Relaxed surfaces of Al7Cd3B12 (P3m1)

Miller indices refer to the conventional cell with roughly a = 3.0 Å, c = 60.7 Å. A slab's termination, or an adsorbate's site, needn't be the most stable one. Unless it was free, the lattice is the bulk crystal's, which may come from another functional.

A (0001) slab (14 Al, 24 B and 6 Cd atoms), relaxed in r2SCAN with the first 40 atoms held:
44
Lattice="2.9917 0 0 -1.4958 2.5908 0 0 0 72.179" pbc="T T F"
B 1.496 0.864 11.354
B 0 1.727 11.4
Al 0 0 12.989
B 0 1.727 14.648
B 1.496 0.864 14.651
Al 0 0 16.271
B 1.496 0.864 17.915
B 0 1.727 17.908
Al 0 0 19.539
B 1.496 0.864 21.173
B 0 1.727 21.17
Al 0 0 22.806
B 1.496 0.864 24.436
B 0 1.727 24.435
Al 0 0 26.069
B 1.496 0.864 27.701
B 0 1.727 27.701
Al 0 0 29.335
B 1.496 0.864 30.968
B 0 1.727 30.968
Al 0 0 32.601
B 1.496 0.864 34.234
B 0 1.727 34.235
Al 0 0 35.863
B 1.496 0.864 37.497
B 0 1.727 37.499
Al 0 0 39.13
B 1.496 0.864 40.757
B 0 1.727 40.76
Al 0 0 42.399
B 1.496 0.864 44.023
B 0 1.727 44.016
Al 0 0 45.68
B 1.496 0.864 47.317
B 0 1.727 47.269
Al 0 0 48.989
Al 0 1.727 51.171
Cd 1.496 0.864 53.682
Cd 0 1.727 56.504
Cd 1.496 0.864 59.308
Cd 0 1.727 7.18
Al 0 0 9.676
Cd 0 1.727 62.062
Cd 1.496 0.864 64.862

A (10-15) slab (70 Al, 120 B and 30 Cd atoms), relaxed in r2SCAN with the first 129 atoms held:
220
Lattice="2.9917 0 0 1.4958 61.9794 0 0 0 30.2393" pbc="T T F"
Cd 1.496 31.896 11.474
B 2.992 3.348 11.554
Al 2.992 11.693 11.571
Al 2.992 20.632 11.716
Cd 2.992 28.951 11.727
B 2.992 45.271 11.683
B 1.496 16.684 11.755
B 1.496 41.869 11.839
Al 1.496 50.235 11.861
B 1.496 58.577 11.878
B 2.992 55.204 12.04
Al 1.496 1.57 12.057
B 1.496 9.91 12.073
B 2.992 6.538 12.236
Al 2.992 14.902 12.257
Al 2.992 40.047 12.333
B 2.992 48.459 12.364
B 1.496 45.094 12.528
Al 1.496 53.43 12.544
B 1.496 61.773 12.561
Al 1.496 4.76 12.739
Cd 1.496 37.436 12.658
B 2.992 58.397 12.722
B 1.496 13.094 12.754
Cd 2.992 25.848 12.83
B 2.992 9.726 12.917
Al 2.992 18.138 12.949
Cd 2.992 34.507 12.915
Al 2.992 43.288 13.025
B 2.992 51.649 13.046
Cd 1.496 22.908 13.085
B 2.992 2.988 13.243
B 1.496 48.286 13.21
Al 1.496 56.621 13.226
Al 1.496 7.955 13.422
B 1.496 16.275 13.434
B 2.992 61.592 13.405
B 1.496 41.553 13.538
B 2.992 12.921 13.6
Al 2.992 46.497 13.711
B 2.992 54.842 13.729
B 2.992 6.179 13.925
B 1.496 51.472 13.891
Al 1.496 59.814 13.908
Cd 2.992 31.355 14.007
B 1.496 2.806 14.088
Al 1.496 11.152 14.105
Al 1.496 20.091 14.249
B 1.496 44.73 14.217
B 2.992 16.142 14.289
Cd 1.496 28.41 14.261
B 2.992 41.328 14.373
Al 2.992 49.693 14.394
B 2.992 58.036 14.411
Al 2.992 1.029 14.591
B 2.992 9.369 14.607
B 1.496 54.662 14.573
B 1.496 5.997 14.77
Al 1.496 14.361 14.791
Al 1.496 39.506 14.866
B 1.496 47.918 14.898
B 2.992 44.552 15.062
Al 2.992 52.888 15.077
B 2.992 61.231 15.094
Cd 2.992 36.895 15.191
Al 2.992 4.219 15.273
B 2.992 12.553 15.288
B 1.496 57.855 15.256
Cd 1.496 25.307 15.364
Cd 1.496 33.965 15.448
B 1.496 9.185 15.451
Al 1.496 17.596 15.482
Cd 2.992 22.367 15.619
Al 1.496 42.746 15.559
B 1.496 51.108 15.58
B 2.992 47.744 15.744
B 1.496 2.446 15.777
Al 2.992 56.079 15.759
B 1.496 61.05 15.939
Al 2.992 7.413 15.955
B 2.992 15.733 15.967
B 1.496 12.379 16.134
B 2.992 41.012 16.071
Al 1.496 45.956 16.245
B 1.496 54.301 16.262
B 2.992 50.93 16.425
Al 2.992 59.273 16.442
B 1.496 5.638 16.459
Cd 1.496 30.813 16.541
B 2.992 2.265 16.621
Al 2.992 10.61 16.639
B 1.496 15.601 16.822
Al 2.992 19.549 16.783
Cd 2.992 27.868 16.795
B 2.992 44.188 16.75
B 1.496 40.786 16.906
Al 1.496 49.152 16.928
B 1.496 57.494 16.945
Al 1.496 0.487 17.124
B 1.496 8.827 17.141
B 2.992 54.121 17.107
B 2.992 5.455 17.303
Al 2.992 13.819 17.325
Al 2.992 38.964 17.4
B 2.992 47.376 17.432
B 1.496 44.011 17.595
Al 1.496 52.347 17.611
B 1.496 60.69 17.628
Cd 1.496 36.353 17.725
Al 1.496 3.677 17.806
B 1.496 12.011 17.821
B 2.992 57.314 17.789
Cd 2.992 24.765 17.898
B 2.992 8.643 17.985
Al 2.992 17.055 18.016
Cd 2.992 33.424 17.982
Al 2.992 42.205 18.093
B 2.992 50.566 18.113
Cd 1.496 21.825 18.152
B 2.992 1.905 18.311
B 1.496 47.203 18.278
Al 1.496 55.538 18.293
Al 1.496 6.872 18.489
B 1.496 15.192 18.501
B 2.992 60.509 18.472
B 1.496 40.47 18.605
B 2.992 11.838 18.667
Al 2.992 45.414 18.779
B 2.992 53.759 18.796
Al 2.992 15.724 7.284
B 1.496 14.157 7.815
Al 2.992 19.105 8.075
B 1.496 17.368 8.31
Al 1.496 57.562 8.258
B 2.992 13.95 8.569
Al 2.992 47.41 8.743
B 2.992 55.986 8.767
Al 1.496 12.053 8.862
Al 1.496 60.874 8.932
B 2.992 17.168 9.177
B 1.496 45.83 9.253
B 2.991 59.14 9.287
Al 1.495 21.125 9.369
Al 2.992 50.756 9.427
B 1.496 55.768 9.525
Al 2.992 2.112 9.61
B 2.991 10.6 9.609
Al 1.496 15.372 9.758
B 1.496 49.027 9.782
Al 2.992 53.972 9.932
B 1.496 0.352 9.967
B 2.992 45.609 9.994
Cd 2.991 23.59 10.14
B 1.496 58.964 10.16
Al 2.992 5.295 10.311
B 2.992 13.632 10.27
Cd 1.496 26.472 10.307
B 1.496 10.319 10.375
Al 1.496 43.68 10.351
Al 1.496 18.606 10.497
B 1.496 52.327 10.459
B 2.992 48.842 10.643
B 1.496 3.554 10.679
Al 2.992 57.168 10.72
B 2.992 0.175 10.846
Al 2.992 8.522 10.819
B 2.992 16.805 10.885
B 1.496 13.465 11.094
B 2.991 42.215 11.084
Al 1.496 47.015 11.207
B 1.496 55.418 11.231
B 2.992 52.054 11.332
B 1.496 6.836 11.356
Al 2.992 60.357 11.356
B 1.496 50.429 18.928
B 2.991 5.161 19.004
B 2.992 15.142 19.031
B 1.496 1.802 19.126
Cd 2.993 30.019 19.116
Al 1.496 58.854 19.093
Al 1.496 19.084 19.184
Cd 1.496 27.155 19.217
B 1.496 43.639 19.296
Al 1.496 10.46 19.411
B 2.992 40.267 19.414
B 1.496 53.626 19.554
B 2.992 57.022 19.554
B 2.992 8.484 19.683
B 1.496 5.11 19.831
Al 2.992 48.93 19.757
Al 2.992 0.288 19.913
Al 1.496 38.607 20.009
B 2.992 43.336 20.035
B 1.496 46.964 20.034
B 1.496 56.893 20.032
B 2.992 60.372 20.26
B 1.496 8.517 20.444
Cd 2.992 36.179 20.467
B 2.992 46.886 20.477
B 1.496 50.385 20.709
Al 2.992 52.662 20.712
B 1.496 60.306 20.747
Cd 2.992 21.008 20.835
Cd 1.497 23.678 20.768
Cd 1.496 33.577 20.775
Al 1.496 41.939 20.811
B 1.496 1.807 20.931
Al 2.991 3.908 20.93
B 2.992 40.044 21.129
B 2.992 50.62 21.204
B 2.992 1.872 21.423
B 1.496 5.416 21.617
Al 2.992 7.737 21.746
Cd 2.992 26.135 21.671
Cd 1.496 28.784 21.932
Cd 2.992 31.327 21.923
B 1.496 39.957 21.912
B 2.992 5.694 22.139
Al 2.992 38.669 22.814
Cd 1.496 36.122 23.201
